Relaxed structures from a DFT study of Sn at the coincidence interface of Mo(110) with Ti-terminated TiN(111)

They can include metastable forms and reference structures, such as a clean host or a free molecule. Learned potentials proposed many of the starting structures, and made any amorphous part.

A periodic cell (Mo83N39SnTi52), relaxed in r2SCAN with the first 40 atoms held:
175
Lattice="7.2762 2.5725 0 -1.819 12.8626 0 1.4082 1.3979 23.1221" pbc="T T T"
N 3.259 3.461 18.85
N 6.189 3.461 18.849
N 0.016 13.747 18.849
N 1.681 6.017 18.855
N 4.643 6.024 18.851
N 7.595 6.029 18.851
N 3.031 8.578 18.867
N 5.992 8.583 18.862
N 7.358 11.148 18.868
N 1.496 11.155 18.86
N 4.421 11.15 18.865
N 2.935 13.741 18.851
N 5.852 13.734 18.855
Ti 1.846 2.611 20.042
Ti 4.768 2.605 20.049
Ti 3.209 5.189 20.025
Ti 6.176 5.189 20.032
Ti 1.546 7.737 20.031
Ti 4.521 7.745 20.024
Ti 7.502 7.755 20.022
Ti 2.92 10.304 20.05
Ti 5.861 10.306 20.041
Ti -0.001 10.304 20.053
Ti 1.472 12.885 20.053
Ti 4.369 12.88 20.054
Ti 5.852 15.462 20.052
Mo 3.229 3.897 22.427
Mo 5.931 3.897 22.409
Mo 2.426 6.517 22.389
Mo 5.132 6.501 22.402
Mo 7.82 6.482 22.423
Mo 1.534 9.121 22.399
Mo 4.26 9.118 22.399
Mo 6.982 9.105 22.392
Mo 0.562 11.66 22.371
Mo 3.323 11.675 22.378
Mo 6.073 11.687 22.39
Mo -0.437 14.193 22.389
Mo 2.311 14.204 22.375
Mo 5.072 14.217 22.37
Mo 0.949 1.24 1.494
Mo 0.049 3.818 1.521
Mo 2.77 3.817 1.516
Mo 5.496 3.813 1.5
Mo 1.886 6.391 1.503
Mo 4.607 6.392 1.52
Mo 0.975 8.97 1.473
Mo 3.709 8.966 1.477
Mo 6.439 8.965 1.493
Mo 0.045 11.539 1.462
Mo 2.779 11.541 1.465
Mo 5.515 11.544 1.465
Mo 1.86 14.101 1.479
Mo 4.59 14.105 1.474
Mo 1.868 2.524 3.715
Mo 4.592 2.528 3.714
Mo 0.957 5.101 3.722
Mo 3.686 5.096 3.716
Mo 6.417 5.101 3.726
Mo 0.049 7.676 3.706
Mo 2.775 7.676 3.719
Mo 5.501 7.676 3.717
Mo -0.857 10.245 3.698
Mo 4.598 10.25 3.701
Mo 1.871 10.25 3.692
Mo 0.955 12.819 3.701
Mo 3.687 12.82 3.694
Mo 5.5 15.391 3.706
Mo 0.96 1.241 5.947
Mo 0.046 3.808 5.945
Mo 1.866 6.385 5.942
Mo 4.589 6.382 5.944
Mo 0.954 8.958 5.93
Mo 3.677 8.963 5.931
Mo 6.408 8.958 5.929
Mo 0.043 11.532 5.931
Mo 2.776 11.527 5.94
Mo 5.494 11.534 5.928
Mo 1.869 14.103 5.939
Mo 4.594 14.104 5.938
Mo 2.767 3.822 5.965
Mo 5.502 3.813 5.953
Mo 5.455 7.633 8.122
Mo 0.034 7.689 8.123
Mo -0.857 10.258 8.136
Mo 1.854 10.254 8.125
Mo 3.686 12.829 8.146
Mo 1.878 2.516 8.176
Mo 4.601 2.525 8.181
Mo 0.922 5.096 8.186
Mo 3.68 5.085 8.185
Mo 6.41 5.078 8.176
Mo 2.746 7.674 8.157
Mo 4.594 10.236 8.167
Mo 0.964 12.828 8.161
Mo 5.511 15.395 8.171
Mo 1.015 1.251 10.403
Mo 2.78 3.807 10.405
Mo 5.52 3.823 10.409
Mo 1.866 6.329 10.372
Mo 7.332 6.298 10.376
Mo 4.547 6.366 10.389
Mo 0.862 8.931 10.398
Mo 3.492 8.938 10.378
Mo 0.098 11.567 10.357
Mo 2.757 11.562 10.357
Mo 5.415 11.607 10.385
Mo 1.937 14.138 10.394
Mo 4.665 14.155 10.377
Sn 6.316 8.906 10.47
Ti 1.815 2.591 12.729
Ti 4.707 2.592 12.728
Ti 0.368 5.165 12.743
Ti 3.285 5.173 12.734
Ti 6.189 5.176 12.725
Ti 1.426 12.873 12.737
Ti 4.359 12.878 12.75
Ti 5.786 15.451 12.734
Ti 4.659 7.746 12.764
Ti 1.727 7.757 12.769
Ti 0.055 10.302 12.764
Ti 3.036 10.305 12.757
Ti 6.003 10.354 12.807
N 3.26 1.737 13.933
N 1.785 4.324 13.921
N 4.703 4.321 13.924
N 7.619 4.314 13.928
N 0.242 6.909 13.91
N 3.189 6.902 13.92
N 6.126 6.903 13.918
N 1.585 9.468 13.93
N 4.55 9.475 13.926
N 0.013 12.022 13.936
N 2.95 12.027 13.934
N 5.9 12.039 13.946
N 4.36 14.596 13.937
Ti 3.229 3.462 15.131
Ti 6.152 3.459 15.127
Ti 1.703 6.046 15.127
Ti 4.645 6.043 15.133
Ti 7.578 6.038 15.127
Ti 0.149 8.605 15.149
Ti 3.102 8.618 15.139
Ti 6.048 8.619 15.137
Ti 1.521 11.169 15.137
Ti 4.466 11.177 15.143
Ti -0.016 13.742 15.128
Ti 2.913 13.744 15.13
Ti 5.851 13.742 15.135
N 1.794 2.598 16.387
N 4.722 2.598 16.391
N 3.202 5.171 16.383
N 6.14 5.171 16.383
N 1.637 7.741 16.394
N 4.588 7.742 16.387
N 7.535 7.743 16.382
N 0.07 10.313 16.402
N 3.011 10.313 16.403
N 5.96 10.313 16.398
N 1.479 12.886 16.397
N 4.409 12.886 16.401
N 5.829 15.46 16.394
Ti 1.749 4.312 17.647
Ti 3.124 6.874 17.643
Ti 6.076 6.879 17.644
Ti 4.504 9.438 17.648
Ti 7.449 9.44 17.648
Ti 4.696 4.312 17.654
Ti 7.633 4.315 17.656
Ti 1.564 9.44 17.653
Ti 0.049 12.021 17.655
Ti 2.975 12.018 17.655
Ti 5.906 12.013 17.653
Ti 1.47 14.604 17.656
Ti 4.398 14.598 17.656

A periodic cell (Mo83N39SnTi52), relaxed in r2SCAN with the first 40 atoms held:
175
Lattice="7.2762 2.5725 0 -1.819 12.8626 0 1.4082 1.3979 23.1221" pbc="T T T"
N 3.259 3.461 18.85
N 6.189 3.461 18.849
N 0.016 13.747 18.849
N 1.681 6.017 18.855
N 4.643 6.024 18.851
N 7.595 6.029 18.851
N 3.031 8.578 18.867
N 5.992 8.583 18.862
N 7.358 11.148 18.868
N 1.496 11.155 18.86
N 4.421 11.15 18.865
N 2.935 13.741 18.851
N 5.852 13.734 18.855
Ti 1.846 2.611 20.042
Ti 4.768 2.605 20.049
Ti 3.209 5.189 20.025
Ti 6.176 5.189 20.032
Ti 1.546 7.737 20.031
Ti 4.521 7.745 20.024
Ti 7.502 7.755 20.022
Ti 2.92 10.304 20.05
Ti 5.861 10.306 20.041
Ti -0.001 10.304 20.053
Ti 1.472 12.885 20.053
Ti 4.369 12.88 20.054
Ti 5.852 15.462 20.052
Mo 3.229 3.897 22.427
Mo 5.931 3.897 22.409
Mo 2.426 6.517 22.389
Mo 5.132 6.501 22.402
Mo 7.82 6.482 22.423
Mo 1.534 9.121 22.399
Mo 4.26 9.118 22.399
Mo 6.982 9.105 22.392
Mo 0.562 11.66 22.371
Mo 3.323 11.675 22.378
Mo 6.073 11.687 22.39
Mo -0.437 14.193 22.389
Mo 2.311 14.204 22.375
Mo 5.072 14.217 22.37
Mo 0.946 1.238 1.489
Mo 0.048 3.818 1.522
Mo 2.767 3.815 1.512
Mo 5.492 3.815 1.504
Mo 1.884 6.391 1.508
Mo 4.605 6.391 1.517
Mo 0.973 8.969 1.469
Mo 3.705 8.968 1.48
Mo 6.434 8.966 1.488
Mo 0.042 11.539 1.466
Mo 2.777 11.543 1.462
Mo 5.513 11.544 1.468
Mo 1.857 14.101 1.483
Mo 4.586 14.107 1.469
Mo 1.862 2.528 3.719
Mo 4.587 2.529 3.713
Mo 0.949 5.099 3.714
Mo 3.682 5.103 3.725
Mo 6.411 5.097 3.719
Mo 0.043 7.677 3.712
Mo 2.768 7.676 3.711
Mo 5.498 7.675 3.717
Mo 4.593 10.249 3.701
Mo -0.865 10.25 3.69
Mo 1.864 10.25 3.697
Mo 0.949 12.821 3.699
Mo 3.682 12.819 3.698
Mo 5.496 15.392 3.708
Mo 0.949 1.242 5.945
Mo 1.854 6.383 5.938
Mo 4.585 6.382 5.943
Mo 0.939 8.964 5.926
Mo 3.673 8.959 5.921
Mo 6.406 8.958 5.936
Mo 0.04 11.528 5.942
Mo 2.757 11.536 5.928
Mo 5.491 11.534 5.926
Mo 1.859 14.105 5.943
Mo 4.586 14.105 5.937
Mo 0.03 3.822 5.963
Mo 2.763 3.815 5.955
Mo 5.497 3.814 5.952
Mo 2.716 7.637 8.115
Mo 0.01 7.674 8.142
Mo -0.877 10.255 8.133
Mo 4.578 10.263 8.113
Mo 3.682 12.837 8.147
Mo 1.858 2.523 8.186
Mo 4.589 2.531 8.18
Mo 0.935 5.09 8.181
Mo 3.664 5.077 8.174
Mo 6.411 5.088 8.178
Mo 5.454 7.67 8.176
Mo 1.866 10.239 8.157
Mo 0.942 12.833 8.153
Mo 5.5 15.401 8.171
Mo 0.996 1.266 10.405
Mo 2.745 3.81 10.407
Mo 5.519 3.812 10.407
Mo 4.568 6.292 10.366
Mo 1.795 6.354 10.383
Mo 7.282 6.366 10.398
Mo 0.748 8.949 10.378
Mo 6.406 8.912 10.373
Mo 5.42 11.522 10.39
Mo 0.061 11.576 10.355
Mo 2.721 11.63 10.351
Mo 1.922 14.149 10.394
Mo 4.656 14.144 10.374
Sn 3.572 8.922 10.466
Ti 1.81 2.596 12.729
Ti 4.705 2.592 12.734
Ti 0.362 5.173 12.739
Ti 3.279 5.177 12.727
Ti 6.192 5.165 12.73
Ti 1.421 12.883 12.741
Ti 5.787 15.448 12.731
Ti 1.707 7.741 12.765
Ti 4.705 7.723 12.764
Ti 0.062 10.299 12.753
Ti 3.029 10.345 12.802
Ti 6.044 10.323 12.777
Ti 4.374 12.876 12.755
N 3.259 1.736 13.936
N 1.784 4.325 13.922
N 4.703 4.318 13.925
N 7.619 4.313 13.931
N 0.245 6.899 13.922
N 3.19 6.902 13.916
N 6.136 6.898 13.919
N 1.591 9.468 13.929
N 4.562 9.478 13.906
N 0.016 12.023 13.935
N 2.955 12.034 13.943
N 5.908 12.034 13.937
N 4.364 14.595 13.937
Ti 3.227 3.461 15.13
Ti 6.154 3.454 15.129
Ti 1.714 6.045 15.136
Ti 4.649 6.038 15.132
Ti 7.576 6.039 15.133
Ti 0.159 8.613 15.142
Ti 3.106 8.616 15.138
Ti 6.038 8.617 15.13
Ti 1.521 11.174 15.139
Ti 4.476 11.169 15.143
Ti -0.017 13.745 15.13
Ti 2.916 13.74 15.131
Ti 5.856 13.739 15.133
N 1.796 2.598 16.389
N 4.723 2.598 16.391
N 3.203 5.169 16.384
N 6.141 5.169 16.386
N 1.64 7.742 16.392
N 4.588 7.741 16.385
N 7.536 7.743 16.384
N 0.071 10.313 16.403
N 3.016 10.312 16.399
N 5.965 10.313 16.396
N 1.48 12.886 16.399
N 4.412 12.885 16.4
N 5.83 15.459 16.394
Ti 3.124 6.874 17.643
Ti 6.077 6.88 17.644
Ti 1.566 9.437 17.649
Ti 4.505 9.437 17.65
Ti 7.45 9.44 17.644
Ti 1.751 4.309 17.651
Ti 4.695 4.314 17.653
Ti 7.633 4.315 17.656
Ti 0.049 12.021 17.655
Ti 2.978 12.016 17.654
Ti 5.906 12.014 17.654
Ti 1.471 14.602 17.657
Ti 4.399 14.599 17.656

A periodic cell (Mo83N39SnTi52), relaxed in r2SCAN with the first 40 atoms held:
175
Lattice="7.2762 2.5725 0 -1.819 12.8626 0 1.4082 1.3979 23.1221" pbc="T T T"
N 3.259 3.461 18.85
N 6.189 3.461 18.849
N 0.016 13.747 18.849
N 1.681 6.017 18.855
N 4.643 6.024 18.851
N 7.595 6.029 18.851
N 3.031 8.578 18.867
N 5.992 8.583 18.862
N 7.358 11.148 18.868
N 1.496 11.155 18.86
N 4.421 11.15 18.865
N 2.935 13.741 18.851
N 5.852 13.734 18.855
Ti 1.846 2.611 20.042
Ti 4.768 2.605 20.049
Ti 3.209 5.189 20.025
Ti 6.176 5.189 20.032
Ti 1.546 7.737 20.031
Ti 4.521 7.745 20.024
Ti 7.502 7.755 20.022
Ti 2.92 10.304 20.05
Ti 5.861 10.306 20.041
Ti -0.001 10.304 20.053
Ti 1.472 12.885 20.053
Ti 4.369 12.88 20.054
Ti 5.852 15.462 20.052
Mo 3.229 3.897 22.427
Mo 5.931 3.897 22.409
Mo 2.426 6.517 22.389
Mo 5.132 6.501 22.402
Mo 7.82 6.482 22.423
Mo 1.534 9.121 22.399
Mo 4.26 9.118 22.399
Mo 6.982 9.105 22.392
Mo 0.562 11.66 22.371
Mo 3.323 11.675 22.378
Mo 6.073 11.687 22.39
Mo -0.437 14.193 22.389
Mo 2.311 14.204 22.375
Mo 5.072 14.217 22.37
Mo 0.955 1.239 1.489
Mo 0.055 3.821 1.523
Mo 2.775 3.818 1.513
Mo 5.502 3.816 1.504
Mo 1.894 6.393 1.507
Mo 4.611 6.393 1.515
Mo 0.98 8.971 1.469
Mo 3.714 8.968 1.482
Mo 6.446 8.964 1.489
Mo 0.051 11.538 1.468
Mo 2.785 11.544 1.461
Mo 5.52 11.544 1.467
Mo 1.865 14.105 1.483
Mo 4.596 14.107 1.469
Mo 1.878 2.53 3.722
Mo 4.603 2.526 3.709
Mo 0.966 5.103 3.721
Mo 3.698 5.101 3.724
Mo 6.426 5.097 3.715
Mo 0.059 7.679 3.706
Mo 2.786 7.677 3.712
Mo 5.514 7.677 3.724
Mo -0.847 10.249 3.692
Mo 1.884 10.247 3.7
Mo 4.609 10.253 3.695
Mo 0.964 12.82 3.7
Mo 3.697 12.82 3.696
Mo 5.509 15.393 3.708
Mo 0.973 1.242 5.948
Mo 0.058 3.811 5.947
Mo 2.792 3.809 5.946
Mo 1.874 6.387 5.934
Mo 4.61 6.386 5.945
Mo 0.963 8.962 5.929
Mo 3.699 8.959 5.934
Mo 6.42 8.965 5.935
Mo 0.058 11.534 5.933
Mo 2.785 11.534 5.927
Mo 5.52 11.528 5.939
Mo 1.887 14.105 5.941
Mo 4.613 14.105 5.933
Mo 5.513 3.824 5.965
Mo 0.93 5.062 8.126
Mo 2.782 7.692 8.129
Mo -0.843 10.255 8.138
Mo 1.883 10.257 8.13
Mo 4.594 10.255 8.127
Mo 1.888 2.51 8.176
Mo 4.63 2.519 8.171
Mo 3.678 5.097 8.191
Mo 6.436 5.084 8.185
Mo 0.058 7.666 8.178
Mo 5.498 7.674 8.167
Mo 0.983 12.825 8.161
Mo 3.713 12.826 8.152
Mo 5.531 15.393 8.172
Mo 1.023 1.265 10.405
Mo 2.837 3.735 10.384
Mo 5.566 3.822 10.408
Mo 4.629 6.33 10.374
Mo 7.32 6.385 10.399
Mo 3.605 8.918 10.393
Mo 6.255 8.935 10.377
Mo 0.866 9.02 10.402
Mo 5.468 11.543 10.376
Mo 0.124 11.586 10.361
Mo 2.814 11.559 10.353
Mo 1.968 14.126 10.393
Mo 4.693 14.144 10.379
Sn 1.807 6.33 10.47
Ti 1.813 2.602 12.724
Ti 4.711 2.589 12.729
Ti 3.285 5.173 12.731
Ti 6.192 5.171 12.731
Ti 1.422 12.876 12.738
Ti 4.357 12.87 12.747
Ti 5.787 15.452 12.729
Ti 0.316 5.174 12.77
Ti 1.686 7.792 12.805
Ti 4.671 7.758 12.756
Ti 0.032 10.304 12.758
Ti 3.023 10.307 12.764
Ti 6.002 10.316 12.765
N 3.258 1.738 13.93
N 1.776 4.328 13.921
N 4.701 4.322 13.922
N 7.618 4.317 13.927
N 0.225 6.908 13.923
N 3.183 6.912 13.912
N 6.12 6.901 13.921
N 1.573 9.474 13.942
N 4.539 9.473 13.925
N 0.008 12.024 13.937
N 2.944 12.025 13.934
N 5.891 12.033 13.936
N 4.359 14.597 13.934
Ti 3.224 3.463 15.125
Ti 6.152 3.458 15.129
Ti 1.706 6.049 15.136
Ti 4.637 6.047 15.125
Ti 7.572 6.04 15.133
Ti 0.134 8.608 15.146
Ti 3.094 8.613 15.148
Ti 6.041 8.62 15.137
Ti 1.513 11.172 15.138
Ti 4.463 11.174 15.142
Ti -0.02 13.746 15.126
Ti 2.91 13.741 15.128
Ti 5.845 13.744 15.132
N 1.794 2.599 16.385
N 4.72 2.598 16.388
N 3.198 5.172 16.381
N 6.136 5.171 16.383
N 1.63 7.741 16.395
N 4.583 7.742 16.39
N 7.532 7.743 16.386
N 0.065 10.314 16.403
N 3.008 10.314 16.402
N 5.954 10.314 16.402
N 1.477 12.887 16.396
N 4.407 12.886 16.399
N 5.827 15.46 16.394
Ti 1.748 4.311 17.648
Ti 4.692 4.315 17.65
Ti 3.121 6.873 17.646
Ti 6.074 6.88 17.645
Ti 7.448 9.442 17.647
Ti 7.633 4.314 17.656
Ti 1.563 9.438 17.652
Ti 4.502 9.439 17.651
Ti 0.047 12.022 17.655
Ti 2.974 12.017 17.653
Ti 5.903 12.015 17.654
Ti 1.47 14.603 17.657
Ti 4.397 14.6 17.655

A periodic cell (Mo83N39SnTi52), relaxed in r2SCAN with the first 40 atoms held:
175
Lattice="7.2762 2.5725 0 -1.819 12.8626 0 1.4082 1.3979 23.1221" pbc="T T T"
N 3.259 3.461 18.85
N 6.189 3.461 18.849
N 0.016 13.747 18.849
N 1.681 6.017 18.855
N 4.643 6.024 18.851
N 7.595 6.029 18.851
N 3.031 8.578 18.867
N 5.992 8.583 18.862
N 7.358 11.148 18.868
N 1.496 11.155 18.86
N 4.421 11.15 18.865
N 2.935 13.741 18.851
N 5.852 13.734 18.855
Ti 1.846 2.611 20.042
Ti 4.768 2.605 20.049
Ti 3.209 5.189 20.025
Ti 6.176 5.189 20.032
Ti 1.546 7.737 20.031
Ti 4.521 7.745 20.024
Ti 7.502 7.755 20.022
Ti 2.92 10.304 20.05
Ti 5.861 10.306 20.041
Ti -0.001 10.304 20.053
Ti 1.472 12.885 20.053
Ti 4.369 12.88 20.054
Ti 5.852 15.462 20.052
Mo 3.229 3.897 22.427
Mo 5.931 3.897 22.409
Mo 2.426 6.517 22.389
Mo 5.132 6.501 22.402
Mo 7.82 6.482 22.423
Mo 1.534 9.121 22.399
Mo 4.26 9.118 22.399
Mo 6.982 9.105 22.392
Mo 0.562 11.66 22.371
Mo 3.323 11.675 22.378
Mo 6.073 11.687 22.39
Mo -0.437 14.193 22.389
Mo 2.311 14.204 22.375
Mo 5.072 14.217 22.37
Mo 0.949 1.24 1.494
Mo 0.051 3.819 1.52
Mo 2.77 3.819 1.516
Mo 5.495 3.815 1.5
Mo 1.888 6.393 1.505
Mo 4.609 6.393 1.519
Mo 0.974 8.973 1.472
Mo 3.706 8.971 1.476
Mo 6.438 8.967 1.492
Mo 0.046 11.54 1.464
Mo 2.781 11.545 1.465
Mo 5.517 11.545 1.463
Mo 1.859 14.105 1.479
Mo 4.589 14.108 1.472
Mo 1.867 2.531 3.718
Mo 4.594 2.531 3.714
Mo 0.956 5.108 3.722
Mo 3.687 5.102 3.72
Mo 6.417 5.104 3.723
Mo 0.048 7.679 3.705
Mo 2.777 7.678 3.712
Mo 5.501 7.676 3.709
Mo -0.861 10.253 3.696
Mo 1.871 10.252 3.697
Mo 4.599 10.252 3.705
Mo 0.954 12.822 3.703
Mo 3.685 12.825 3.691
Mo 5.499 15.396 3.705
Mo 0.955 1.247 5.949
Mo 5.501 3.82 5.95
Mo 1.868 6.388 5.94
Mo 0.953 8.965 5.916
Mo 3.686 8.963 5.93
Mo 6.411 8.962 5.933
Mo 0.039 11.542 5.931
Mo 2.771 11.542 5.924
Mo 5.494 11.543 5.924
Mo 1.869 14.109 5.943
Mo 4.6 14.105 5.947
Mo 0.041 3.82 5.952
Mo 2.773 3.82 5.953
Mo 4.586 6.398 5.958
Mo 0.008 7.649 8.107
Mo 1.877 10.277 8.104
Mo 4.581 10.25 8.131
Mo 1.866 2.533 8.184
Mo 4.6 2.54 8.181
Mo 0.94 5.085 8.17
Mo 3.686 5.093 8.175
Mo 6.41 5.097 8.188
Mo 2.736 7.678 8.166
Mo 5.49 7.672 8.166
Mo -0.84 10.249 8.157
Mo 0.964 12.849 8.154
Mo 3.686 12.835 8.151
Mo 5.498 15.41 8.163
Mo 0.055 11.648 10.338
Mo 0.999 1.278 10.405
Mo 2.763 3.801 10.405
Mo 5.52 3.827 10.41
Mo 1.845 6.292 10.362
Mo 4.549 6.356 10.386
Mo 7.273 6.37 10.399
Mo 3.729 8.939 10.378
Mo 6.364 8.939 10.391
Mo 5.358 11.546 10.366
Mo 2.762 11.559 10.366
Mo 1.937 14.145 10.394
Mo 4.651 14.151 10.376
Sn 0.902 8.961 10.454
Ti 1.808 2.596 12.733
Ti 4.704 2.59 12.73
Ti 0.347 5.173 12.737
Ti 3.279 5.167 12.732
Ti 6.184 5.173 12.729
Ti 4.682 7.742 12.748
Ti 1.429 12.88 12.739
Ti 5.778 15.459 12.734
Ti 1.724 7.704 12.792
Ti 0.029 10.333 12.78
Ti 3.052 10.312 12.772
Ti 5.995 10.297 12.777
Ti 4.366 12.873 12.75
N 3.259 1.735 13.934
N 1.778 4.322 13.922
N 4.698 4.319 13.927
N 7.615 4.313 13.932
N 0.227 6.896 13.922
N 3.188 6.898 13.919
N 6.126 6.899 13.921
N 1.584 9.469 13.902
N 4.548 9.465 13.933
N 0.012 12.027 13.937
N 2.953 12.026 13.937
N 5.898 12.03 13.934
N 4.359 14.596 13.937
Ti 3.225 3.457 15.13
Ti 6.149 3.459 15.131
Ti 1.706 6.037 15.139
Ti 4.638 6.042 15.135
Ti 7.573 6.035 15.131
Ti 0.148 8.608 15.138
Ti 3.085 8.613 15.135
Ti 6.046 8.615 15.141
Ti 1.52 11.159 15.13
Ti 4.476 11.179 15.142
Ti -0.019 13.741 15.129
Ti 2.913 13.738 15.131
Ti 5.849 13.743 15.134
N 1.794 2.596 16.388
N 4.721 2.596 16.391
N 3.201 5.167 16.387
N 6.137 5.17 16.386
N 1.633 7.74 16.391
N 4.583 7.741 16.387
N 7.532 7.739 16.388
N 0.07 10.311 16.399
N 3.012 10.312 16.398
N 5.961 10.313 16.398
N 1.479 12.883 16.396
N 4.409 12.884 16.402
N 5.827 15.459 16.395
Ti 1.749 4.311 17.649
Ti 3.123 6.874 17.644
Ti 6.076 6.877 17.647
Ti 4.503 9.435 17.647
Ti 7.449 9.441 17.647
Ti 4.694 4.313 17.653
Ti 7.633 4.313 17.657
Ti 1.563 9.437 17.651
Ti 0.05 12.021 17.654
Ti 2.974 12.016 17.654
Ti 5.905 12.012 17.652
Ti 1.47 14.604 17.658
Ti 4.398 14.598 17.656

A periodic cell (Mo83N39SnTi52), relaxed in r2SCAN with the first 40 atoms held:
175
Lattice="7.2762 2.5725 0 -1.819 12.8626 0 1.4082 1.3979 23.1221" pbc="T T T"
N 3.259 3.461 18.85
N 6.189 3.461 18.849
N 0.016 13.747 18.849
N 1.681 6.017 18.855
N 4.643 6.024 18.851
N 7.595 6.029 18.851
N 3.031 8.578 18.867
N 5.992 8.583 18.862
N 7.358 11.148 18.868
N 1.496 11.155 18.86
N 4.421 11.15 18.865
N 2.935 13.741 18.851
N 5.852 13.734 18.855
Ti 1.846 2.611 20.042
Ti 4.768 2.605 20.049
Ti 3.209 5.189 20.025
Ti 6.176 5.189 20.032
Ti 1.546 7.737 20.031
Ti 4.521 7.745 20.024
Ti 7.502 7.755 20.022
Ti 2.92 10.304 20.05
Ti 5.861 10.306 20.041
Ti -0.001 10.304 20.053
Ti 1.472 12.885 20.053
Ti 4.369 12.88 20.054
Ti 5.852 15.462 20.052
Mo 3.229 3.897 22.427
Mo 5.931 3.897 22.409
Mo 2.426 6.517 22.389
Mo 5.132 6.501 22.402
Mo 7.82 6.482 22.423
Mo 1.534 9.121 22.399
Mo 4.26 9.118 22.399
Mo 6.982 9.105 22.392
Mo 0.562 11.66 22.371
Mo 3.323 11.675 22.378
Mo 6.073 11.687 22.39
Mo -0.437 14.193 22.389
Mo 2.311 14.204 22.375
Mo 5.072 14.217 22.37
Mo 0.961 1.248 1.49
Mo 0.065 3.827 1.524
Mo 2.783 3.825 1.511
Mo 5.509 3.821 1.504
Mo 1.904 6.399 1.506
Mo 4.624 6.399 1.516
Mo 0.986 8.98 1.468
Mo 3.721 8.976 1.48
Mo 6.453 8.973 1.489
Mo 0.059 11.547 1.467
Mo 2.794 11.55 1.461
Mo 5.528 11.552 1.467
Mo 1.872 14.11 1.484
Mo 4.603 14.115 1.471
Mo 1.894 2.541 3.721
Mo 4.616 2.544 3.712
Mo 0.981 5.115 3.717
Mo 3.713 5.115 3.724
Mo 6.442 5.114 3.722
Mo 0.076 7.689 3.705
Mo 2.799 7.687 3.704
Mo 5.526 7.693 3.718
Mo -0.833 10.262 3.695
Mo 1.896 10.262 3.702
Mo 4.624 10.262 3.699
Mo 0.979 12.837 3.696
Mo 3.709 12.835 3.698
Mo 5.525 15.404 3.712
Mo 4.627 6.406 5.946
Mo 0.993 8.979 5.924
Mo 3.719 8.98 5.93
Mo 6.454 8.976 5.935
Mo 0.085 11.559 5.928
Mo 2.805 11.558 5.926
Mo 5.538 11.555 5.915
Mo 4.628 14.131 5.934
Mo 0.994 1.263 5.951
Mo 0.08 3.834 5.951
Mo 2.806 3.834 5.951
Mo 5.534 3.835 5.954
Mo 1.896 6.413 5.954
Mo 1.911 14.118 5.957
Mo 2.806 7.688 8.143
Mo 4.618 10.245 8.102
Mo -0.786 10.31 8.1
Mo 1.917 10.266 8.138
Mo 1.91 2.551 8.186
Mo 4.631 2.559 8.173
Mo 0.993 5.111 8.168
Mo 3.717 5.113 8.184
Mo 6.45 5.119 8.185
Mo 0.06 7.7 8.16
Mo 5.528 7.681 8.161
Mo 3.76 12.843 8.169
Mo 1.005 12.855 8.169
Mo 5.556 15.438 8.166
Mo 2.786 11.592 10.35
Mo 1.046 1.281 10.407
Mo 2.795 3.82 10.406
Mo 5.55 3.846 10.407
Mo 1.87 6.369 10.379
Mo 4.574 6.371 10.387
Mo 7.322 6.37 10.395
Mo 6.448 8.886 10.377
Mo 1.102 8.984 10.372
Mo 3.712 8.98 10.399
Mo 0.151 11.588 10.366
Sn 5.584 11.597 10.434
Mo 1.966 14.151 10.398
Mo 4.675 14.235 10.359
Ti 1.81 2.598 12.729
Ti 4.7 2.602 12.731
Ti 0.342 5.17 12.74
Ti 3.271 5.179 12.732
Ti 6.185 5.176 12.732
Ti 1.418 12.883 12.742
Ti 4.324 12.892 12.74
Ti 5.786 15.455 12.728
Ti 1.687 7.74 12.757
Ti 4.658 7.742 12.755
Ti 0.043 10.309 12.767
Ti 2.988 10.286 12.781
Ti 5.987 10.261 12.803
N 3.253 1.739 13.936
N 1.773 4.327 13.921
N 4.695 4.321 13.924
N 7.614 4.314 13.928
N 0.214 6.894 13.925
N 3.17 6.901 13.92
N 6.116 6.901 13.918
N 1.561 9.457 13.944
N 4.521 9.46 13.936
N 0.007 12.021 13.937
N 2.936 12.022 13.937
N 5.879 12.028 13.907
N 4.353 14.597 13.93
Ti 3.22 3.463 15.131
Ti 6.146 3.458 15.129
Ti 1.693 6.043 15.135
Ti 4.636 6.038 15.134
Ti 7.568 6.035 15.131
Ti 0.125 8.606 15.14
Ti 3.083 8.608 15.145
Ti 6.027 8.606 15.145
Ti 1.51 11.172 15.14
Ti 4.458 11.176 15.136
Ti -0.025 13.742 15.13
Ti 2.905 13.742 15.129
Ti 5.841 13.729 15.121
N 1.79 2.597 16.387
N 4.718 2.598 16.389
N 3.194 5.169 16.384
N 6.135 5.168 16.385
N 1.623 7.739 16.394
N 4.575 7.739 16.392
N 7.528 7.739 16.387
N 0.06 10.311 16.399
N 3.005 10.312 16.402
N 5.949 10.311 16.398
N 1.474 12.885 16.397
N 4.403 12.883 16.398
N 5.824 15.456 16.392
Ti 1.748 4.31 17.649
Ti 3.12 6.871 17.645
Ti 6.074 6.878 17.645
Ti 7.446 9.44 17.647
Ti 4.693 4.313 17.653
Ti 7.63 4.316 17.656
Ti 1.559 9.436 17.651
Ti 4.5 9.438 17.652
Ti 0.045 12.02 17.654
Ti 2.972 12.016 17.654
Ti 5.901 12.013 17.652
Ti 1.468 14.602 17.657
Ti 4.397 14.598 17.653
